Relaxed structures from a DFT study of Al vacancy in Al (Fm-3m)

They can include metastable forms and reference structures, such as a clean host or a free molecule. Learned potentials proposed many of the starting structures, and made any amorphous part.

A periodic cell (Al108), relaxed in r2SCAN:
108
Lattice="0 11.9846 0 0 0 11.9846 11.9846 0 0" pbc="T T T"
Al 0 0 0
Al 3.995 0 0
Al 7.99 0 0
Al 1.997 1.997 0
Al 5.992 1.997 0
Al 9.987 1.997 0
Al 0 3.995 0
Al 3.995 3.995 0
Al 7.99 3.995 0
Al 1.997 5.992 0
Al 5.992 5.992 0
Al 9.987 5.992 0
Al 0 7.99 0
Al 3.995 7.99 0
Al 7.99 7.99 0
Al 1.997 9.987 0
Al 5.992 9.987 0
Al 9.987 9.987 0
Al 1.997 0 1.997
Al 5.992 0 1.997
Al 9.987 0 1.997
Al 0 1.997 1.997
Al 3.995 1.997 1.997
Al 7.99 1.997 1.997
Al 1.997 3.995 1.997
Al 5.992 3.995 1.997
Al 9.987 3.995 1.997
Al 0 5.992 1.997
Al 3.995 5.992 1.997
Al 7.99 5.992 1.997
Al 1.997 7.99 1.997
Al 5.992 7.99 1.997
Al 9.987 7.99 1.997
Al 0 9.987 1.997
Al 3.995 9.987 1.997
Al 7.99 9.987 1.997
Al 0 0 3.995
Al 3.995 0 3.995
Al 7.99 0 3.995
Al 1.997 1.997 3.995
Al 5.992 1.997 3.995
Al 9.987 1.997 3.995
Al 0 3.995 3.995
Al 3.995 3.995 3.995
Al 7.99 3.995 3.995
Al 1.997 5.992 3.995
Al 5.992 5.992 3.995
Al 9.987 5.992 3.995
Al 0 7.99 3.995
Al 3.995 7.99 3.995
Al 7.99 7.99 3.995
Al 1.997 9.987 3.995
Al 5.992 9.987 3.995
Al 9.987 9.987 3.995
Al 1.997 0 5.992
Al 5.992 0 5.992
Al 9.987 0 5.992
Al 0 1.997 5.992
Al 3.995 1.997 5.992
Al 7.99 1.997 5.992
Al 1.997 3.995 5.992
Al 5.992 3.995 5.992
Al 9.987 3.995 5.992
Al 0 5.992 5.992
Al 3.995 5.992 5.992
Al 7.99 5.992 5.992
Al 1.997 7.99 5.992
Al 5.992 7.99 5.992
Al 9.987 7.99 5.992
Al 0 9.987 5.992
Al 3.995 9.987 5.992
Al 7.99 9.987 5.992
Al 0 0 7.99
Al 3.995 0 7.99
Al 7.99 0 7.99
Al 1.997 1.997 7.99
Al 5.992 1.997 7.99
Al 9.987 1.997 7.99
Al 0 3.995 7.99
Al 3.995 3.995 7.99
Al 7.99 3.995 7.99
Al 1.997 5.992 7.99
Al 5.992 5.992 7.99
Al 9.987 5.992 7.99
Al 0 7.99 7.99
Al 3.995 7.99 7.99
Al 7.99 7.99 7.99
Al 1.997 9.987 7.99
Al 5.992 9.987 7.99
Al 9.987 9.987 7.99
Al 1.997 0 9.987
Al 5.992 0 9.987
Al 9.987 0 9.987
Al 0 1.997 9.987
Al 3.995 1.997 9.987
Al 7.99 1.997 9.987
Al 1.997 3.995 9.987
Al 5.992 3.995 9.987
Al 9.987 3.995 9.987
Al 0 5.992 9.987
Al 3.995 5.992 9.987
Al 7.99 5.992 9.987
Al 1.997 7.99 9.987
Al 5.992 7.99 9.987
Al 9.987 7.99 9.987
Al 0 9.987 9.987
Al 3.995 9.987 9.987
Al 7.99 9.987 9.987

A periodic cell (Al107), relaxed in r2SCAN:
107
Lattice="0 11.9846 0 0 0 11.9846 11.9846 0 0" pbc="T T T"
Al 0 0.002 0
Al 3.994 0.001 0
Al 1.997 1.998 0
Al 6.015 1.976 -0.001
Al 9.964 1.976 0
Al 4.003 3.988 0
Al 7.99 3.997 0
Al 11.976 3.988 0
Al 1.997 5.994 0
Al 5.993 5.994 0
Al 9.986 5.994 0
Al 4.003 8 0
Al 7.989 7.991 0
Al 11.976 8 0
Al 1.997 9.99 0
Al 6.015 10.012 -0.001
Al 9.963 10.012 -0.001
Al 1.997 0.002 1.996
Al 6.015 0.002 1.974
Al 9.963 0.002 1.974
Al 0 1.999 1.998
Al 3.995 1.999 1.998
Al 7.989 1.976 1.974
Al 1.997 3.995 1.997
Al 5.992 3.997 1.997
Al 9.987 3.997 1.998
Al 3.996 5.994 1.997
Al 7.99 5.994 1.996
Al 11.983 5.994 1.997
Al 1.997 7.993 1.997
Al 5.992 7.991 1.997
Al 9.987 7.992 1.998
Al 0 9.989 1.998
Al 3.994 9.988 1.998
Al 7.989 10.012 1.973
Al 4.003 0.002 3.986
Al 7.99 0.002 3.995
Al 11.976 0.002 3.986
Al 1.997 1.998 3.993
Al 5.992 1.999 3.994
Al 9.987 2 3.994
Al 0.001 3.998 3.996
Al 3.994 3.998 3.995
Al 7.99 3.988 3.986
Al 1.997 5.994 3.992
Al 5.992 5.994 3.993
Al 9.986 5.994 3.993
Al 0.001 7.99 3.996
Al 3.993 7.99 3.995
Al 7.99 8 3.986
Al 1.997 9.989 3.993
Al 5.992 9.988 3.994
Al 9.987 9.989 3.994
Al 1.997 0.002 5.992
Al 5.993 0.002 5.992
Al 9.986 0.002 5.992
Al 3.996 1.998 5.992
Al 7.99 1.998 5.992
Al 11.983 1.998 5.992
Al 1.997 3.994 5.992
Al 5.993 3.995 5.992
Al 9.987 3.995 5.992
Al 3.997 5.994 5.992
Al 7.99 5.994 5.992
Al 11.982 5.994 5.992
Al 1.997 7.994 5.992
Al 5.992 7.993 5.992
Al 9.986 7.993 5.992
Al 3.996 9.989 5.992
Al 7.99 9.99 5.992
Al 11.983 9.989 5.992
Al 4.003 0.002 7.998
Al 7.99 0.002 7.989
Al 11.976 0.001 7.998
Al 1.997 1.998 7.991
Al 5.992 1.999 7.989
Al 9.987 1.999 7.989
Al 0.001 3.998 7.988
Al 3.994 3.998 7.988
Al 7.99 3.988 7.998
Al 1.997 5.994 7.992
Al 5.992 5.994 7.991
Al 9.986 5.994 7.991
Al 0.001 7.99 7.988
Al 3.993 7.99 7.988
Al 7.99 8 7.998
Al 1.997 9.989 7.991
Al 5.992 9.988 7.989
Al 9.988 9.988 7.989
Al 1.997 0.002 9.988
Al 6.015 0.001 10.01
Al 9.964 0.002 10.01
Al 0 1.999 9.986
Al 3.994 1.999 9.986
Al 7.989 1.976 10.01
Al 1.997 3.995 9.987
Al 5.992 3.997 9.986
Al 9.987 3.997 9.986
Al 3.996 5.994 9.987
Al 7.99 5.994 9.988
Al 11.983 5.994 9.987
Al 1.997 7.993 9.987
Al 5.992 7.991 9.986
Al 9.987 7.991 9.986
Al 0 9.988 9.986
Al 3.994 9.988 9.986
Al 7.99 10.012 10.009

A periodic cell (Al256), relaxed in r2SCAN:
256
Lattice="0 15.9795 0 0 0 15.9795 15.9795 0 0" pbc="T T T"
Al 0 0 0
Al 3.995 0 0
Al 7.99 0 0
Al 11.985 0 0
Al 1.997 1.997 0
Al 5.992 1.997 0
Al 9.987 1.997 0
Al 13.982 1.997 0
Al 0 3.995 0
Al 3.995 3.995 0
Al 7.99 3.995 0
Al 11.985 3.995 0
Al 1.997 5.992 0
Al 5.992 5.992 0
Al 9.987 5.992 0
Al 13.982 5.992 0
Al 0 7.99 0
Al 3.995 7.99 0
Al 7.99 7.99 0
Al 11.985 7.99 0
Al 1.997 9.987 0
Al 5.992 9.987 0
Al 9.987 9.987 0
Al 13.982 9.987 0
Al 0 11.985 0
Al 3.995 11.985 0
Al 7.99 11.985 0
Al 11.985 11.985 0
Al 1.997 13.982 0
Al 5.992 13.982 0
Al 9.987 13.982 0
Al 13.982 13.982 0
Al 1.997 0 1.997
Al 5.992 0 1.997
Al 9.987 0 1.997
Al 13.982 0 1.997
Al 0 1.997 1.997
Al 3.995 1.997 1.997
Al 7.99 1.997 1.997
Al 11.985 1.997 1.997
Al 1.997 3.995 1.997
Al 5.992 3.995 1.997
Al 9.987 3.995 1.997
Al 13.982 3.995 1.997
Al 0 5.992 1.997
Al 3.995 5.992 1.997
Al 7.99 5.992 1.997
Al 11.985 5.992 1.997
Al 1.997 7.99 1.997
Al 5.992 7.99 1.997
Al 9.987 7.99 1.997
Al 13.982 7.99 1.997
Al 0 9.987 1.997
Al 3.995 9.987 1.997
Al 7.99 9.987 1.997
Al 11.985 9.987 1.997
Al 1.997 11.985 1.997
Al 5.992 11.985 1.997
Al 9.987 11.985 1.997
Al 13.982 11.985 1.997
Al 0 13.982 1.997
Al 3.995 13.982 1.997
Al 7.99 13.982 1.997
Al 11.985 13.982 1.997
Al 0 0 3.995
Al 3.995 0 3.995
Al 7.99 0 3.995
Al 11.985 0 3.995
Al 1.997 1.997 3.995
Al 5.992 1.997 3.995
Al 9.987 1.997 3.995
Al 13.982 1.997 3.995
Al 0 3.995 3.995
Al 3.995 3.995 3.995
Al 7.99 3.995 3.995
Al 11.985 3.995 3.995
Al 1.997 5.992 3.995
Al 5.992 5.992 3.995
Al 9.987 5.992 3.995
Al 13.982 5.992 3.995
Al 0 7.99 3.995
Al 3.995 7.99 3.995
Al 7.99 7.99 3.995
Al 11.985 7.99 3.995
Al 1.997 9.987 3.995
Al 5.992 9.987 3.995
Al 9.987 9.987 3.995
Al 13.982 9.987 3.995
Al 0 11.985 3.995
Al 3.995 11.985 3.995
Al 7.99 11.985 3.995
Al 11.985 11.985 3.995
Al 1.997 13.982 3.995
Al 5.992 13.982 3.995
Al 9.987 13.982 3.995
Al 13.982 13.982 3.995
Al 1.997 0 5.992
Al 5.992 0 5.992
Al 9.987 0 5.992
Al 13.982 0 5.992
Al 0 1.997 5.992
Al 3.995 1.997 5.992
Al 7.99 1.997 5.992
Al 11.985 1.997 5.992
Al 1.997 3.995 5.992
Al 5.992 3.995 5.992
Al 9.987 3.995 5.992
Al 13.982 3.995 5.992
Al 0 5.992 5.992
Al 3.995 5.992 5.992
Al 7.99 5.992 5.992
Al 11.985 5.992 5.992
Al 1.997 7.99 5.992
Al 5.992 7.99 5.992
Al 9.987 7.99 5.992
Al 13.982 7.99 5.992
Al 0 9.987 5.992
Al 3.995 9.987 5.992
Al 7.99 9.987 5.992
Al 11.985 9.987 5.992
Al 1.997 11.985 5.992
Al 5.992 11.985 5.992
Al 9.987 11.985 5.992
Al 13.982 11.985 5.992
Al 0 13.982 5.992
Al 3.995 13.982 5.992
Al 7.99 13.982 5.992
Al 11.985 13.982 5.992
Al 0 0 7.99
Al 3.995 0 7.99
Al 7.99 0 7.99
Al 11.985 0 7.99
Al 1.997 1.997 7.99
Al 5.992 1.997 7.99
Al 9.987 1.997 7.99
Al 13.982 1.997 7.99
Al 0 3.995 7.99
Al 3.995 3.995 7.99
Al 7.99 3.995 7.99
Al 11.985 3.995 7.99
Al 1.997 5.992 7.99
Al 5.992 5.992 7.99
Al 9.987 5.992 7.99
Al 13.982 5.992 7.99
Al 0 7.99 7.99
Al 3.995 7.99 7.99
Al 7.99 7.99 7.99
Al 11.985 7.99 7.99
Al 1.997 9.987 7.99
Al 5.992 9.987 7.99
Al 9.987 9.987 7.99
Al 13.982 9.987 7.99
Al 0 11.985 7.99
Al 3.995 11.985 7.99
Al 7.99 11.985 7.99
Al 11.985 11.985 7.99
Al 1.997 13.982 7.99
Al 5.992 13.982 7.99
Al 9.987 13.982 7.99
Al 13.982 13.982 7.99
Al 1.997 0 9.987
Al 5.992 0 9.987
Al 9.987 0 9.987
Al 13.982 0 9.987
Al 0 1.997 9.987
Al 3.995 1.997 9.987
Al 7.99 1.997 9.987
Al 11.985 1.997 9.987
Al 1.997 3.995 9.987
Al 5.992 3.995 9.987
Al 9.987 3.995 9.987
Al 13.982 3.995 9.987
Al 0 5.992 9.987
Al 3.995 5.992 9.987
Al 7.99 5.992 9.987
Al 11.985 5.992 9.987
Al 1.997 7.99 9.987
Al 5.992 7.99 9.987
Al 9.987 7.99 9.987
Al 13.982 7.99 9.987
Al 0 9.987 9.987
Al 3.995 9.987 9.987
Al 7.99 9.987 9.987
Al 11.985 9.987 9.987
Al 1.997 11.985 9.987
Al 5.992 11.985 9.987
Al 9.987 11.985 9.987
Al 13.982 11.985 9.987
Al 0 13.982 9.987
Al 3.995 13.982 9.987
Al 7.99 13.982 9.987
Al 11.985 13.982 9.987
Al 0 0 11.985
Al 3.995 0 11.985
Al 7.99 0 11.985
Al 11.985 0 11.985
Al 1.997 1.997 11.985
Al 5.992 1.997 11.985
Al 9.987 1.997 11.985
Al 13.982 1.997 11.985
Al 0 3.995 11.985
Al 3.995 3.995 11.985
Al 7.99 3.995 11.985
Al 11.985 3.995 11.985
Al 1.997 5.992 11.985
Al 5.992 5.992 11.985
Al 9.987 5.992 11.985
Al 13.982 5.992 11.985
Al 0 7.99 11.985
Al 3.995 7.99 11.985
Al 7.99 7.99 11.985
Al 11.985 7.99 11.985
Al 1.997 9.987 11.985
Al 5.992 9.987 11.985
Al 9.987 9.987 11.985
Al 13.982 9.987 11.985
Al 0 11.985 11.985
Al 3.995 11.985 11.985
Al 7.99 11.985 11.985
Al 11.985 11.985 11.985
Al 1.997 13.982 11.985
Al 5.992 13.982 11.985
Al 9.987 13.982 11.985
Al 13.982 13.982 11.985
Al 1.997 0 13.982
Al 5.992 0 13.982
Al 9.987 0 13.982
Al 13.982 0 13.982
Al 0 1.997 13.982
Al 3.995 1.997 13.982
Al 7.99 1.997 13.982
Al 11.985 1.997 13.982
Al 1.997 3.995 13.982
Al 5.992 3.995 13.982
Al 9.987 3.995 13.982
Al 13.982 3.995 13.982
Al 0 5.992 13.982
Al 3.995 5.992 13.982
Al 7.99 5.992 13.982
Al 11.985 5.992 13.982
Al 1.997 7.99 13.982
Al 5.992 7.99 13.982
Al 9.987 7.99 13.982
Al 13.982 7.99 13.982
Al 0 9.987 13.982
Al 3.995 9.987 13.982
Al 7.99 9.987 13.982
Al 11.985 9.987 13.982
Al 1.997 11.985 13.982
Al 5.992 11.985 13.982
Al 9.987 11.985 13.982
Al 13.982 11.985 13.982
Al 0 13.982 13.982
Al 3.995 13.982 13.982
Al 7.99 13.982 13.982
Al 11.985 13.982 13.982

A periodic cell (Al255), relaxed in r2SCAN:
255
Lattice="0 15.9795 0 0 0 15.9795 15.9795 0 0" pbc="T T T"
Al 3.995 0 0
Al 7.995 0 0
Al 15.974 0 0
Al 1.995 1.997 0
Al 5.994 1.997 0
Al 10.018 1.966 0
Al 13.951 1.967 0
Al 3.995 3.995 0
Al 8.001 3.983 0
Al 11.984 3.99 0
Al 15.968 3.983 0
Al 1.995 5.99 0
Al 5.995 5.99 0
Al 9.987 5.99 0
Al 13.982 5.99 0
Al 0 7.99 0
Al 3.995 7.99 0
Al 7.989 7.99 0
Al 11.985 7.99 0
Al 1.995 9.99 0
Al 5.995 9.99 0
Al 9.987 9.989 0
Al 13.982 9.989 0
Al 3.995 11.985 0
Al 8.001 11.996 0
Al 11.984 11.99 0
Al 15.968 11.996 0
Al 1.995 13.982 0
Al 5.994 13.982 0
Al 10.018 14.013 0
Al 13.951 14.012 -0.001
Al 1.995 0 1.997
Al 5.994 0 1.997
Al 10.018 0 1.966
Al 13.951 0 1.966
Al 3.995 1.999 1.999
Al 7.992 1.997 1.996
Al 11.984 1.967 1.966
Al 15.977 1.997 1.996
Al 1.994 3.993 1.995
Al 5.996 3.993 1.995
Al 9.988 3.993 1.996
Al 13.981 3.993 1.996
Al 3.995 5.992 1.996
Al 7.991 5.989 1.995
Al 11.985 5.99 1.997
Al 15.978 5.989 1.996
Al 1.997 7.99 1.996
Al 5.993 7.99 1.996
Al 9.986 7.99 1.999
Al 13.983 7.99 1.999
Al 3.995 9.988 1.996
Al 7.991 9.991 1.995
Al 11.985 9.989 1.997
Al 15.978 9.991 1.995
Al 1.994 11.986 1.995
Al 5.995 11.986 1.995
Al 9.988 11.987 1.996
Al 13.981 11.987 1.996
Al 3.995 13.981 1.999
Al 7.992 13.983 1.996
Al 11.985 14.013 1.966
Al 15.977 13.983 1.996
Al 3.995 0 3.995
Al 8.001 0 3.983
Al 11.985 0 3.989
Al 15.968 0 3.983
Al 1.994 1.996 3.993
Al 5.996 1.996 3.993
Al 9.988 1.997 3.992
Al 13.981 1.997 3.992
Al 0 3.995 3.994
Al 3.995 3.994 3.993
Al 7.99 3.995 3.994
Al 11.985 3.983 3.983
Al 1.996 5.991 3.993
Al 5.993 5.992 3.993
Al 9.989 5.989 3.993
Al 13.98 5.989 3.993
Al -0.001 7.99 3.993
Al 3.995 7.99 3.995
Al 7.991 7.99 3.993
Al 11.985 7.99 3.995
Al 1.996 9.988 3.993
Al 5.993 9.988 3.993
Al 9.989 9.991 3.993
Al 13.98 9.991 3.993
Al 0 11.985 3.994
Al 3.995 11.986 3.993
Al 7.99 11.985 3.994
Al 11.985 11.996 3.983
Al 1.994 13.984 3.993
Al 5.995 13.984 3.993
Al 9.988 13.983 3.992
Al 13.981 13.983 3.992
Al 1.995 0 5.989
Al 5.995 0 5.989
Al 9.987 0 5.99
Al 13.982 0 5.99
Al 3.995 1.997 5.992
Al 7.991 1.996 5.989
Al 11.985 1.997 5.99
Al 15.978 1.996 5.989
Al 1.996 3.994 5.991
Al 5.993 3.994 5.991
Al 9.989 3.993 5.988
Al 13.98 3.993 5.989
Al -0.002 5.992 5.991
Al 3.995 5.991 5.99
Al 7.991 5.992 5.991
Al 11.985 5.99 5.989
Al 1.996 7.99 5.99
Al 5.994 7.99 5.99
Al 9.988 7.99 5.992
Al 13.981 7.99 5.992
Al -0.002 9.988 5.991
Al 3.995 9.989 5.99
Al 7.991 9.988 5.991
Al 11.985 9.99 5.989
Al 1.996 11.986 5.991
Al 5.993 11.986 5.991
Al 9.989 11.986 5.989
Al 13.98 11.986 5.989
Al 3.995 13.983 5.992
Al 7.991 13.984 5.989
Al 11.985 13.982 5.99
Al 15.978 13.984 5.989
Al 0 0 7.989
Al 3.995 0 7.989
Al 7.99 0 7.989
Al 11.985 0 7.989
Al 1.997 1.997 7.989
Al 5.993 1.997 7.989
Al 9.986 1.999 7.989
Al 13.983 1.999 7.989
Al -0.001 3.994 7.989
Al 3.995 3.995 7.989
Al 7.991 3.994 7.989
Al 11.985 3.995 7.989
Al 1.996 5.991 7.989
Al 5.994 5.991 7.989
Al 9.988 5.992 7.989
Al 13.981 5.992 7.989
Al 0 7.99 7.989
Al 3.995 7.99 7.989
Al 7.989 7.99 7.989
Al 11.985 7.99 7.989
Al 1.996 9.989 7.989
Al 5.994 9.989 7.989
Al 9.988 9.988 7.989
Al 13.981 9.988 7.989
Al -0.001 11.986 7.989
Al 3.995 11.985 7.989
Al 7.991 11.986 7.989
Al 11.985 11.985 7.989
Al 1.997 13.983 7.989
Al 5.993 13.983 7.989
Al 9.986 13.981 7.989
Al 13.983 13.981 7.989
Al 1.995 0 9.989
Al 5.995 0 9.989
Al 9.987 0 9.989
Al 13.982 0 9.989
Al 3.995 1.997 9.987
Al 7.991 1.996 9.99
Al 11.985 1.997 9.989
Al 15.978 1.996 9.99
Al 1.996 3.994 9.988
Al 5.993 3.994 9.988
Al 9.989 3.993 9.99
Al 13.98 3.993 9.99
Al -0.002 5.992 9.988
Al 3.995 5.991 9.989
Al 7.991 5.992 9.988
Al 11.985 5.99 9.989
Al 1.996 7.99 9.989
Al 5.994 7.99 9.989
Al 9.988 7.99 9.987
Al 13.981 7.99 9.987
Al -0.002 9.988 9.988
Al 3.995 9.989 9.989
Al 7.991 9.988 9.988
Al 11.985 9.99 9.989
Al 1.996 11.986 9.988
Al 5.993 11.986 9.988
Al 9.989 11.986 9.99
Al 13.98 11.986 9.99
Al 3.995 13.983 9.987
Al 7.991 13.984 9.99
Al 11.985 13.982 9.989
Al 15.978 13.984 9.99
Al 3.995 0 11.984
Al 8.001 0 11.996
Al 11.985 0 11.99
Al 15.968 0 11.996
Al 1.994 1.996 11.986
Al 5.995 1.996 11.986
Al 9.988 1.997 11.987
Al 13.981 1.997 11.987
Al 0 3.995 11.985
Al 3.995 3.994 11.986
Al 7.99 3.995 11.985
Al 11.985 3.983 11.996
Al 1.996 5.991 11.986
Al 5.993 5.992 11.986
Al 9.989 5.989 11.986
Al 13.98 5.989 11.986
Al -0.001 7.99 11.985
Al 3.995 7.99 11.984
Al 7.991 7.99 11.985
Al 11.984 7.99 11.984
Al 1.996 9.988 11.986
Al 5.993 9.988 11.986
Al 9.989 9.991 11.986
Al 13.98 9.991 11.986
Al 0 11.985 11.985
Al 3.995 11.986 11.986
Al 7.99 11.985 11.985
Al 11.985 11.996 11.996
Al 1.994 13.984 11.986
Al 5.995 13.984 11.986
Al 9.988 13.983 11.987
Al 13.981 13.983 11.987
Al 1.995 0 13.982
Al 5.994 0 13.982
Al 10.018 0 14.012
Al 13.951 0 14.013
Al 3.995 1.999 13.98
Al 7.992 1.997 13.982
Al 11.984 1.967 14.013
Al 15.977 1.997 13.982
Al 1.994 3.993 13.983
Al 5.995 3.993 13.983
Al 9.988 3.993 13.982
Al 13.981 3.993 13.982
Al 3.995 5.992 13.982
Al 7.991 5.989 13.983
Al 11.985 5.99 13.982
Al 15.978 5.989 13.983
Al 1.997 7.99 13.982
Al 5.992 7.99 13.982
Al 9.986 7.99 13.98
Al 13.983 7.99 13.98
Al 3.995 9.988 13.982
Al 7.991 9.991 13.983
Al 11.985 9.989 13.982
Al 15.978 9.991 13.983
Al 1.994 11.986 13.983
Al 5.995 11.986 13.983
Al 9.988 11.987 13.982
Al 13.981 11.987 13.982
Al 3.995 13.981 13.98
Al 7.992 13.983 13.982
Al 11.984 14.013 14.013
Al 15.977 13.983 13.982
